Relaxed structures from a DFT study of Re on Ag's site in Ag (Fm-3m)

They can include metastable forms and reference structures, such as a clean host or a free molecule. Learned potentials proposed many of the starting structures, and made any amorphous part.

A periodic cell (Ag215Re, net moment 2.7 μB), relaxed in r2SCAN:
216
Lattice="0 12.314 12.314 12.314 0 12.314 12.314 12.314 0" pbc="T T T"
Re 0 0 0
Ag 2.037 2.037 0
Ag 4.099 4.099 0
Ag 6.157 6.157 0
Ag 8.215 8.215 0
Ag 10.277 10.277 0
Ag 2.037 0 2.037
Ag 0 2.037 2.037
Ag 12.314 10.277 2.037
Ag 10.277 12.314 2.037
Ag 4.104 2.051 2.051
Ag 2.051 4.104 2.051
Ag 6.157 4.105 2.052
Ag 4.105 6.157 2.052
Ag 8.209 6.157 2.052
Ag 6.157 8.209 2.052
Ag 10.263 8.21 2.051
Ag 8.21 10.263 2.051
Ag 4.099 0 4.099
Ag 2.051 2.051 4.104
Ag 6.157 2.052 4.105
Ag 0 4.099 4.099
Ag 4.104 4.104 4.104
Ag 8.21 4.104 4.104
Ag 2.052 6.157 4.105
Ag 6.157 6.157 4.104
Ag 10.262 6.157 4.105
Ag 4.104 8.21 4.104
Ag 8.21 8.21 4.104
Ag 12.314 8.215 4.099
Ag 6.157 10.262 4.105
Ag 10.263 10.263 4.104
Ag 14.365 10.263 4.104
Ag 8.215 12.314 4.099
Ag 12.314 12.314 4.117
Ag 10.263 14.365 4.104
Ag 6.157 0 6.157
Ag 4.105 2.052 6.157
Ag 8.209 2.052 6.157
Ag 2.052 4.105 6.157
Ag 6.157 4.104 6.157
Ag 10.262 4.105 6.157
Ag 0 6.157 6.157
Ag 4.104 6.157 6.157
Ag 8.21 6.157 6.157
Ag 12.314 6.157 6.157
Ag 2.052 8.209 6.157
Ag 6.157 8.21 6.157
Ag 10.262 8.209 6.157
Ag 14.366 8.209 6.157
Ag 4.105 10.262 6.157
Ag 8.209 10.262 6.157
Ag 12.314 10.26 6.158
Ag 16.419 10.262 6.157
Ag 6.157 12.314 6.157
Ag 10.26 12.314 6.158
Ag 14.368 12.314 6.158
Ag 8.209 14.366 6.157
Ag 12.314 14.368 6.158
Ag 10.262 16.419 6.157
Ag 8.215 0 8.215
Ag 6.157 2.052 8.209
Ag 10.263 2.051 8.21
Ag 4.104 4.104 8.21
Ag 8.21 4.104 8.21
Ag 12.314 4.099 8.215
Ag 2.052 6.157 8.209
Ag 6.157 6.157 8.21
Ag 10.262 6.156 8.209
Ag 14.366 6.157 8.209
Ag 0 8.215 8.215
Ag 4.104 8.21 8.21
Ag 8.21 8.21 8.21
Ag 12.314 8.209 8.209
Ag 16.418 8.21 8.21
Ag 2.051 10.263 8.21
Ag 6.157 10.262 8.209
Ag 10.262 10.262 8.21
Ag 14.366 10.262 8.21
Ag 18.471 10.262 8.209
Ag 4.099 12.314 8.215
Ag 8.209 12.314 8.209
Ag 12.314 12.314 8.209
Ag 16.419 12.314 8.209
Ag 6.157 14.366 8.209
Ag 10.262 14.366 8.21
Ag 14.366 14.366 8.21
Ag 8.21 16.418 8.21
Ag 12.314 16.419 8.209
Ag 10.262 18.471 8.209
Ag 10.277 0 10.277
Ag 12.314 2.037 10.277
Ag 8.21 2.051 10.263
Ag 6.157 4.105 10.262
Ag 10.263 4.104 10.263
Ag 14.365 4.104 10.263
Ag 4.105 6.157 10.262
Ag 8.209 6.157 10.262
Ag 12.314 6.158 10.26
Ag 16.419 6.157 10.262
Ag 2.051 8.21 10.263
Ag 6.157 8.209 10.262
Ag 10.262 8.21 10.262
Ag 14.366 8.21 10.262
Ag 18.471 8.209 10.262
Ag 0 10.277 10.277
Ag 4.104 10.263 10.263
Ag 8.21 10.262 10.262
Ag 12.314 10.262 10.262
Ag 16.418 10.262 10.262
Ag 20.524 10.263 10.263
Ag 2.037 12.314 10.277
Ag 6.158 12.314 10.26
Ag 10.262 12.314 10.262
Ag 14.366 12.314 10.262
Ag 18.47 12.314 10.26
Ag 4.104 14.365 10.263
Ag 8.21 14.366 10.262
Ag 12.314 14.366 10.262
Ag 16.418 14.366 10.262
Ag 6.157 16.419 10.262
Ag 10.262 16.418 10.262
Ag 14.366 16.418 10.262
Ag 8.209 18.471 10.262
Ag 12.314 18.47 10.26
Ag 10.263 20.524 10.263
Ag 10.277 2.037 12.314
Ag 8.215 4.099 12.314
Ag 12.314 4.117 12.314
Ag 6.157 6.157 12.314
Ag 10.26 6.158 12.314
Ag 14.368 6.158 12.314
Ag 4.099 8.215 12.314
Ag 8.209 8.209 12.314
Ag 12.314 8.209 12.314
Ag 16.419 8.209 12.314
Ag 2.037 10.277 12.314
Ag 6.158 10.26 12.314
Ag 10.262 10.262 12.314
Ag 14.366 10.262 12.314
Ag 18.47 10.26 12.314
Ag 4.117 12.314 12.314
Ag 8.209 12.314 12.314
Ag 12.314 12.314 12.314
Ag 16.419 12.314 12.314
Ag 20.511 12.314 12.314
Ag 6.158 14.368 12.314
Ag 10.262 14.366 12.314
Ag 14.366 14.366 12.314
Ag 18.47 14.368 12.314
Ag 8.209 16.419 12.314
Ag 12.314 16.419 12.314
Ag 16.419 16.419 12.314
Ag 10.26 18.47 12.314
Ag 14.368 18.47 12.314
Ag 12.314 20.511 12.314
Ag 10.263 4.104 14.365
Ag 8.209 6.157 14.366
Ag 12.314 6.158 14.368
Ag 6.157 8.209 14.366
Ag 10.262 8.21 14.366
Ag 14.366 8.21 14.366
Ag 4.104 10.263 14.365
Ag 8.21 10.262 14.366
Ag 12.314 10.262 14.366
Ag 16.418 10.262 14.366
Ag 6.158 12.314 14.368
Ag 10.262 12.314 14.366
Ag 14.366 12.314 14.366
Ag 18.47 12.314 14.368
Ag 8.21 14.366 14.366
Ag 12.314 14.366 14.366
Ag 16.418 14.366 14.366
Ag 20.524 14.365 14.365
Ag 10.262 16.418 14.366
Ag 14.366 16.418 14.366
Ag 18.471 16.419 14.366
Ag 12.314 18.47 14.368
Ag 16.419 18.471 14.366
Ag 14.365 20.524 14.365
Ag 10.262 6.157 16.419
Ag 8.21 8.21 16.418
Ag 12.314 8.209 16.419
Ag 6.157 10.262 16.419
Ag 10.262 10.262 16.418
Ag 14.366 10.262 16.418
Ag 8.209 12.314 16.419
Ag 12.314 12.314 16.419
Ag 16.419 12.314 16.419
Ag 10.262 14.366 16.418
Ag 14.366 14.366 16.418
Ag 18.471 14.366 16.419
Ag 12.314 16.419 16.419
Ag 16.418 16.418 16.418
Ag 20.524 16.418 16.418
Ag 14.366 18.471 16.419
Ag 18.471 18.471 16.418
Ag 16.418 20.524 16.418
Ag 10.262 8.209 18.471
Ag 8.209 10.262 18.471
Ag 12.314 10.26 18.47
Ag 10.26 12.314 18.47
Ag 14.368 12.314 18.47
Ag 12.314 14.368 18.47
Ag 16.419 14.366 18.471
Ag 14.366 16.419 18.471
Ag 18.471 16.418 18.471
Ag 16.418 18.471 18.471
Ag 20.524 18.471 18.471
Ag 18.471 20.524 18.471
Ag 10.263 10.263 20.524
Ag 12.314 12.314 20.511
Ag 14.365 14.365 20.524
Ag 16.418 16.418 20.524
Ag 18.471 18.471 20.524
Ag 20.524 20.524 20.524
